Relaxed structures from a DFT study of Mo on W's site at the 1/2⟨111⟩ 71° mixed dislocation in W (Im-3m)

They can include metastable forms and reference structures, such as a clean host or a free molecule. Learned potentials proposed many of the starting structures, and made any amorphous part.

The defect in the dipole's cell (MoW608), relaxed in PBEsol with the first 420 atoms held:
609
Lattice="37.532 0 -0.4553 1.2473 31.2353 0.4388 0 0 8.1959" pbc="T T T"
W 36.922 8.81 -0.157
W 33.022 10.916 -0.154
W 36.726 13.341 -0.213
W 33.29 2.059 -0.055
W 29.279 4.149 -0.1
W 21.42 4.219 -0.142
W 37.208 4.397 -0.07
W 25.363 6.362 -0.116
W 33.159 6.452 -0.11
W 17.566 6.561 -0.118
W 29.231 8.595 -0.12
W 21.526 8.669 -0.101
W 25.385 10.83 -0.106
W 17.797 11.057 -0.054
W 29.192 13.066 -0.135
W 21.614 13.177 -0.065
W 37.399 0.061 0.01
W 13.908 8.953 -0.039
W 6.756 9.249 0.12
W 10.371 11.446 0.058
W 6.653 13.708 0.131
W 2.994 11.273 0.212
W 3.523 6.744 0.343
W 3.838 2.419 0.469
W 7.911 0.322 0.568
W 7.907 4.784 0.565
W 15.943 0.062 0.672
W 11.978 2.424 0.666
W 35.546 11.012 0.735
W 35.432 15.554 0.689
W 24.043 4.155 0.781
W 31.907 4.207 0.823
W 16.131 4.413 0.751
W 27.957 6.356 0.797
W 20.171 6.474 0.792
W 35.771 6.537 0.798
W 12.288 6.76 0.789
W 24.091 8.611 0.802
W 31.803 8.641 0.783
W 16.423 8.842 0.838
W 27.934 10.818 0.79
W 20.313 10.959 0.836
W 24.13 13.098 0.822
W 31.718 13.124 0.751
W 35.968 2.169 0.872
W 12.826 11.303 0.92
W 16.62 13.393 0.892
W 16.709 17.959 0.935
W 9.076 9.259 1.008
W 9.16 13.718 0.997
W 12.926 15.843 0.955
W 9.161 18.182 1.005
W 5.337 20.39 1.029
W 12.977 20.359 0.983
W 1.452 22.523 1.033
W 9.16 22.655 1.008
W 13.052 24.835 1.013
W 5.264 24.85 1.003
W 1.271 26.945 0.972
W 9.16 27.111 1.008
W 5.193 29.272 0.968
W 13.122 29.267 1.047
W 5.451 11.428 1.072
W 1.678 13.475 1.123
W 5.385 15.907 1.051
W 1.591 18.018 1.079
W 1.912 8.925 1.174
W 2.36 4.516 1.311
W 6.277 6.861 1.318
W 2.561 0.18 1.399
W 6.558 2.53 1.437
W 37.383 29.07 1.386
W 10.575 0.283 1.526
W 37.806 20.226 1.523
W 37.581 24.701 1.46
W 14.682 2.297 1.61
W 10.719 4.663 1.593
W 34.229 13.221 1.635
W 37.92 15.684 1.569
W 26.66 4.128 1.707
W 18.784 4.309 1.671
W 34.549 4.293 1.742
W 22.768 6.404 1.702
W 30.556 6.389 1.712
W 14.949 6.658 1.708
W 26.66 8.584 1.707
W 18.968 8.748 1.732
W 34.368 8.715 1.682
W 30.483 10.849 1.685
W 22.843 10.88 1.731
W 26.659 13.057 1.709
W 11.452 9.096 1.848
W 15.3 11.17 1.795
W 19.111 13.28 1.779
W 15.421 15.735 1.838
W 7.911 11.514 1.931
W 11.654 13.638 1.864
W 7.902 15.95 1.929
W 11.69 18.141 1.892
W 15.507 20.279 1.878
W 7.886 20.421 1.924
W 4.017 22.598 1.932
W 11.729 22.629 1.912
W 7.863 24.883 1.917
W 3.912 27.032 1.891
W 11.777 27.084 1.933
W 7.839 29.327 1.903
W 4.376 9.074 2.019
W 4.16 13.613 1.998
W 4.102 18.114 1.963
W 15.78 29.173 1.978
W 0.517 11.131 2.072
W 0.861 6.637 2.158
W 35.952 31.177 2.249
W 5.245 0.282 2.342
W 1.129 2.289 2.257
W 5.096 4.655 2.27
W 9.261 2.533 2.429
W 13.256 0.18 2.469
W 17.369 2.176 2.541
W 9.531 6.867 2.54
W 36.726 13.341 2.519
W 32.94 15.429 2.542
W 36.627 17.897 2.471
W 29.279 4.149 2.632
W 21.42 4.219 2.59
W 13.451 4.529 2.555
W 25.363 6.362 2.616
W 33.159 6.452 2.622
W 17.566 6.561 2.614
W 29.231 8.595 2.612
W 21.526 8.669 2.631
W 36.922 8.81 2.575
W 25.385 10.83 2.626
W 33.022 10.916 2.578
W 29.192 13.066 2.597
W 37.399 0.061 2.742
W 33.29 2.059 2.677
W 37.208 4.397 2.662
W 13.908 8.953 2.693
W 17.797 11.057 2.678
W 21.614 13.177 2.667
W 14.137 13.515 2.74
W 17.91 15.619 2.723
W 10.371 11.446 2.79
W 10.42 15.925 2.807
W 14.206 18.062 2.78
W 6.628 18.173 2.849
W 10.435 20.409 2.82
W 6.588 22.644 2.835
W 14.294 22.57 2.815
W 2.66 24.786 2.824
W 10.456 24.877 2.831
W 6.541 27.09 2.815
W 2.529 29.18 2.769
W 10.478 29.326 2.844
W 6.756 9.249 2.852
W 2.994 11.273 2.944
W 6.653 13.708 2.863
W 2.88 15.809 2.904
W 2.798 20.323 2.869
W 14.401 27.02 2.856
W 3.523 6.744 3.075
W 3.838 2.419 3.201
W 7.911 0.322 3.3
W 7.907 4.784 3.297
W 15.943 0.062 3.404
W 11.978 2.424 3.398
W 35.432 15.554 3.421
W 24.043 4.155 3.513
W 16.131 4.413 3.483
W 27.957 6.356 3.529
W 20.171 6.474 3.524
W 35.771 6.537 3.53
W 12.288 6.76 3.521
W 24.091 8.611 3.534
W 31.803 8.641 3.515
W 27.934 10.818 3.522
W 35.546 11.012 3.467
W 31.718 13.124 3.483
W 35.968 2.169 3.604
W 31.907 4.207 3.555
W 16.423 8.842 3.57
W 20.313 10.959 3.568
W 24.13 13.098 3.554
W 16.62 13.393 3.624
W 9.076 9.259 3.741
W 12.826 11.303 3.652
W 9.16 13.718 3.729
W 12.926 15.843 3.687
W 16.709 17.959 3.667
W 9.161 18.182 3.737
W 12.977 20.359 3.715
W 9.16 22.655 3.74
W 13.052 24.835 3.745
W 5.264 24.85 3.735
W 1.271 26.945 3.704
W 9.16 27.111 3.74
W 5.193 29.272 3.7
W 5.451 11.428 3.804
W 5.385 15.907 3.783
W 1.591 18.018 3.811
W 5.337 20.39 3.761
W 1.452 22.523 3.765
W 13.122 29.267 3.779
W 1.912 8.925 3.906
W 1.678 13.475 3.855
W 2.36 4.516 4.043
W 6.277 6.861 4.05
W 2.561 0.18 4.131
W 37.383 29.07 4.118
W 6.558 2.53 4.169
W 37.581 24.701 4.192
W 10.576 0.283 4.258
W 14.682 2.297 4.342
W 10.719 4.663 4.325
W 37.92 15.684 4.301
W 37.806 20.226 4.255
W 26.66 4.128 4.439
W 18.784 4.309 4.403
W 22.768 6.404 4.434
W 30.556 6.389 4.444
W 14.949 6.658 4.44
W 26.66 8.584 4.439
W 34.368 8.715 4.414
W 30.483 10.849 4.417
W 26.659 13.057 4.441
W 34.229 13.221 4.367
W 34.549 4.293 4.474
W 18.968 8.748 4.464
W 22.843 10.88 4.463
W 15.3 11.17 4.526
W 19.111 13.28 4.511
W 11.452 9.096 4.58
W 11.655 13.638 4.596
W 15.421 15.735 4.57
W 11.69 18.141 4.624
W 15.507 20.279 4.61
W 11.729 22.629 4.644
W 7.863 24.883 4.649
W 3.912 27.032 4.623
W 7.839 29.327 4.635
W 7.911 11.514 4.663
W 4.16 13.613 4.73
W 7.902 15.95 4.661
W 4.102 18.114 4.695
W 7.886 20.421 4.656
W 4.017 22.598 4.664
W 11.777 27.084 4.665
W 15.78 29.173 4.71
W 4.376 9.074 4.751
W 0.517 11.131 4.804
W 0.861 6.637 4.89
W 1.129 2.289 4.989
W 5.096 4.655 5.002
W 35.952 31.177 4.981
W 5.245 0.282 5.074
W 13.256 0.18 5.201
W 9.261 2.533 5.161
W 36.627 17.897 5.203
W 17.369 2.176 5.273
W 21.42 4.219 5.322
W 13.451 4.529 5.287
W 25.363 6.362 5.348
W 17.566 6.561 5.346
W 9.53 6.866 5.272
W 29.231 8.595 5.344
W 36.922 8.81 5.307
W 33.022 10.916 5.31
W 29.192 13.066 5.329
W 36.726 13.341 5.251
W 32.94 15.429 5.274
W 33.29 2.059 5.409
W 29.279 4.149 5.364
W 37.207 4.397 5.394
W 33.159 6.452 5.354
W 21.526 8.669 5.363
W 13.908 8.953 5.425
W 25.385 10.83 5.358
W 17.797 11.057 5.41
W 21.614 13.177 5.399
W 37.399 0.061 5.474
W 10.371 11.446 5.522
W 14.137 13.515 5.472
W 17.91 15.619 5.455
W 10.42 15.925 5.539
W 14.206 18.062 5.511
W 14.294 22.57 5.547
W 6.541 27.09 5.547
W 2.529 29.18 5.501
W 6.756 9.249 5.584
W 6.653 13.708 5.595
W 2.88 15.809 5.636
W 6.628 18.173 5.581
W 2.798 20.323 5.601
W 10.435 20.409 5.552
W 6.588 22.644 5.567
W 2.66 24.786 5.556
W 10.456 24.877 5.563
W 14.401 27.02 5.588
W 10.478 29.326 5.576
W 2.994 11.273 5.676
W 3.523 6.744 5.807
W 3.838 2.419 5.933
W 7.911 0.322 6.032
W 7.907 4.784 6.029
W 15.943 0.062 6.136
W 11.978 2.424 6.13
W 24.043 4.155 6.245
W 16.131 4.413 6.215
W 31.803 8.641 6.246
W 35.546 11.012 6.199
W 31.718 13.124 6.215
W 35.432 15.554 6.153
W 35.968 2.169 6.336
W 31.907 4.207 6.287
W 27.957 6.356 6.261
W 20.171 6.474 6.256
W 35.771 6.537 6.262
W 12.288 6.76 6.253
W 24.091 8.611 6.266
W 16.423 8.842 6.302
W 27.934 10.818 6.254
W 20.313 10.959 6.3
W 24.13 13.098 6.286
W 12.826 11.303 6.384
W 16.62 13.393 6.356
W 12.926 15.843 6.419
W 16.709 17.959 6.399
W 12.977 20.359 6.447
W 1.271 26.945 6.436
W 5.193 29.272 6.432
W 9.076 9.26 6.472
W 5.451 11.428 6.536
W 9.16 13.718 6.46
W 5.385 15.907 6.515
W 1.591 18.018 6.543
W 9.161 18.182 6.469
W 5.337 20.39 6.493
W 1.452 22.523 6.497
W 9.16 22.655 6.472
W 13.052 24.835 6.477
W 5.264 24.85 6.467
W 9.16 27.111 6.472
W 13.122 29.267 6.511
W 1.912 8.925 6.638
W 1.678 13.475 6.587
W 2.36 4.516 6.775
W 6.277 6.861 6.782
W 2.561 0.18 6.863
W 6.558 2.53 6.901
W 37.581 24.701 6.924
W 37.383 29.07 6.85
W 10.575 0.283 6.99
W 37.92 15.684 7.033
W 37.806 20.226 6.987
W 14.682 2.297 7.074
W 18.784 4.309 7.135
W 10.719 4.663 7.057
W 34.368 8.715 7.146
W 30.483 10.849 7.149
W 34.229 13.221 7.099
W 26.66 4.128 7.171
W 34.549 4.293 7.206
W 22.768 6.404 7.166
W 30.556 6.389 7.176
W 14.949 6.658 7.172
W 26.66 8.584 7.171
W 18.968 8.748 7.196
W 22.843 10.88 7.195
W 26.659 13.057 7.173
W 19.111 13.28 7.243
W 11.452 9.096 7.312
W 15.3 11.17 7.259
W 11.654 13.638 7.328
W 15.421 15.735 7.302
W 15.507 20.279 7.342
W 7.911 11.514 7.395
W 7.902 15.95 7.393
W 4.102 18.114 7.427
W 11.69 18.141 7.356
W 7.886 20.421 7.388
W 4.017 22.598 7.396
W 11.729 22.629 7.376
W 7.863 24.883 7.381
W 3.912 27.032 7.355
W 11.777 27.084 7.397
W 15.78 29.173 7.442
W 7.839 29.327 7.367
W 4.376 9.074 7.483
W 0.517 11.131 7.536
W 4.16 13.613 7.462
W 0.861 6.637 7.622
W 1.129 2.289 7.721
W 5.096 4.655 7.734
W 35.952 31.177 7.713
W 5.245 0.282 7.806
W 13.256 0.18 7.933
W 9.261 2.532 7.893
W 36.627 17.897 7.935
W 17.369 2.176 8.005
W 13.451 4.529 8.019
W 9.531 6.866 8.004
W 32.94 15.429 8.006
W 14.137 13.515 8.204
W 17.91 15.619 8.187
W 14.206 18.062 8.244
W 2.529 29.18 8.234
W 10.42 15.925 8.271
W 6.628 18.173 8.313
W 2.798 20.323 8.333
W 10.435 20.409 8.284
W 6.588 22.644 8.299
W 14.294 22.57 8.279
W 2.66 24.786 8.288
W 10.456 24.877 8.295
W 14.401 27.02 8.32
W 6.541 27.09 8.279
W 10.478 29.326 8.308
W 2.88 15.809 8.368
W 25.342 1.912 -0.13
Mo 26.298 24.371 0.172
W 22.37 26.708 0.159
W 22.565 31.058 0.244
W 26.56 28.703 0.285
W 30.725 26.584 0.445
W 30.574 30.957 0.372
W 34.691 28.95 0.457
W 35.304 20.107 0.642
W 34.96 24.602 0.556
W 20.04 2.065 0.736
W 31.661 17.626 0.716
W 31.444 22.165 0.694
W 27.98 1.911 0.811
W 27.919 15.289 0.785
W 24.166 17.601 0.85
W 27.909 19.727 0.783
W 20.4 15.504 0.876
W 20.52 20.069 0.919
W 24.367 22.141 0.865
W 16.852 22.491 0.982
W 20.872 24.58 1.005
W 17.037 26.93 1.043
W 25.105 26.57 1.117
W 21.139 28.942 1.103
W 25.245 30.955 1.188
W 29.262 28.708 1.278
W 33.259 31.059 1.316
W 29.548 24.378 1.397
W 33.46 26.723 1.403
W 33.908 22.314 1.539
W 34.142 17.763 1.591
W 30.369 19.812 1.642
W 22.698 1.971 1.667
W 30.626 1.967 1.747
W 30.436 15.332 1.663
W 26.661 17.522 1.717
W 26.743 21.978 1.707
W 22.894 15.395 1.758
W 19.2 17.846 1.822
W 22.994 19.935 1.794
W 19.397 22.396 1.875
W 23.532 24.478 1.924
W 15.65 24.765 1.922
W 19.689 26.826 1.963
W 23.844 28.811 2.046
W 19.878 31.177 2.042
W 27.909 30.916 2.146
W 27.916 26.456 2.151
W 31.982 28.821 2.246
W 36.145 26.841 2.329
W 36.43 22.428 2.416
W 32.299 24.494 2.371
W 32.826 19.966 2.502
W 25.342 1.912 2.602
W 25.401 15.314 2.639
W 29.167 17.531 2.582
W 29.063 21.992 2.593
W 21.683 17.723 2.705
W 25.448 19.794 2.655
W 18.023 20.182 2.768
W 21.912 22.286 2.753
W 18.254 24.678 2.831
W 26.29 24.373 2.903
W 22.37 26.708 2.89
W 18.452 29.063 2.905
W 26.561 28.706 3.017
W 22.565 31.058 2.976
W 30.575 30.957 3.105
W 30.725 26.584 3.177
W 34.691 28.95 3.189
W 34.96 24.602 3.288
W 31.661 17.626 3.448
W 35.304 20.107 3.374
W 31.443 22.165 3.426
W 27.98 1.911 3.543
W 20.04 2.065 3.468
W 27.919 15.289 3.517
W 27.909 19.726 3.515
W 20.4 15.504 3.608
W 24.166 17.601 3.582
W 24.368 22.144 3.598
W 20.52 20.069 3.651
W 16.852 22.491 3.714
W 20.871 24.58 3.738
W 25.103 26.574 3.85
W 17.037 26.93 3.775
W 21.139 28.942 3.836
W 25.245 30.955 3.92
W 29.263 28.709 4.011
W 33.258 31.059 4.048
W 29.545 24.378 4.129
W 33.461 26.723 4.135
W 34.142 17.763 4.322
W 33.908 22.313 4.271
W 22.698 1.971 4.399
W 30.436 15.332 4.395
W 26.661 17.522 4.449
W 30.369 19.812 4.373
W 26.744 21.98 4.437
W 30.626 1.967 4.478
W 22.894 15.396 4.49
W 22.994 19.935 4.525
W 19.201 17.846 4.554
W 19.397 22.396 4.607
W 23.531 24.479 4.657
W 15.65 24.765 4.654
W 19.689 26.826 4.694
W 23.842 28.813 4.779
W 19.878 31.177 4.774
W 27.913 26.453 4.883
W 27.909 30.916 4.878
W 31.982 28.821 4.978
W 36.43 22.428 5.148
W 32.299 24.495 5.103
W 36.145 26.841 5.061
W 32.826 19.966 5.234
W 25.342 1.912 5.334
W 29.167 17.532 5.314
W 29.064 21.991 5.326
W 25.401 15.314 5.371
W 21.683 17.723 5.437
W 25.449 19.794 5.388
W 18.023 20.182 5.5
W 21.912 22.286 5.485
W 26.288 24.371 5.632
W 18.255 24.678 5.563
W 22.37 26.709 5.623
W 18.452 29.063 5.637
W 26.559 28.706 5.748
W 22.565 31.058 5.708
W 30.574 30.957 5.837
W 30.726 26.584 5.909
W 34.691 28.95 5.921
W 34.96 24.602 6.02
W 35.304 20.107 6.106
W 20.04 2.065 6.2
W 27.919 15.289 6.249
W 31.661 17.626 6.18
W 27.909 19.727 6.248
W 31.444 22.165 6.158
W 27.98 1.911 6.275
W 20.4 15.504 6.34
W 24.166 17.601 6.314
W 24.368 22.144 6.33
W 20.52 20.069 6.383
W 16.852 22.491 6.446
W 20.871 24.58 6.469
W 17.037 26.93 6.507
W 25.103 26.575 6.584
W 21.138 28.942 6.567
W 29.261 28.707 6.743
W 25.245 30.955 6.652
W 33.259 31.059 6.78
W 29.546 24.378 6.861
W 33.461 26.722 6.867
W 33.908 22.313 7.003
W 22.698 1.971 7.131
W 30.436 15.332 7.126
W 34.142 17.763 7.055
W 30.37 19.811 7.105
W 30.626 1.967 7.21
W 22.894 15.395 7.222
W 26.661 17.522 7.181
W 26.742 21.985 7.171
W 19.201 17.846 7.286
W 22.994 19.936 7.257
W 19.397 22.396 7.34
W 23.531 24.479 7.388
W 15.65 24.765 7.386
W 19.69 26.826 7.427
W 23.843 28.813 7.512
W 19.877 31.177 7.506
W 27.914 26.454 7.615
W 27.909 30.916 7.61
W 31.982 28.82 7.71
W 32.298 24.494 7.835
W 36.145 26.841 7.794
W 36.43 22.428 7.88
W 29.167 17.531 8.046
W 32.826 19.966 7.966
W 25.401 15.314 8.103
W 25.449 19.794 8.119
W 29.063 21.99 8.057
W 21.684 17.724 8.17
W 18.023 20.182 8.232
W 21.912 22.286 8.217
W 18.254 24.678 8.295
W 18.452 29.063 8.369
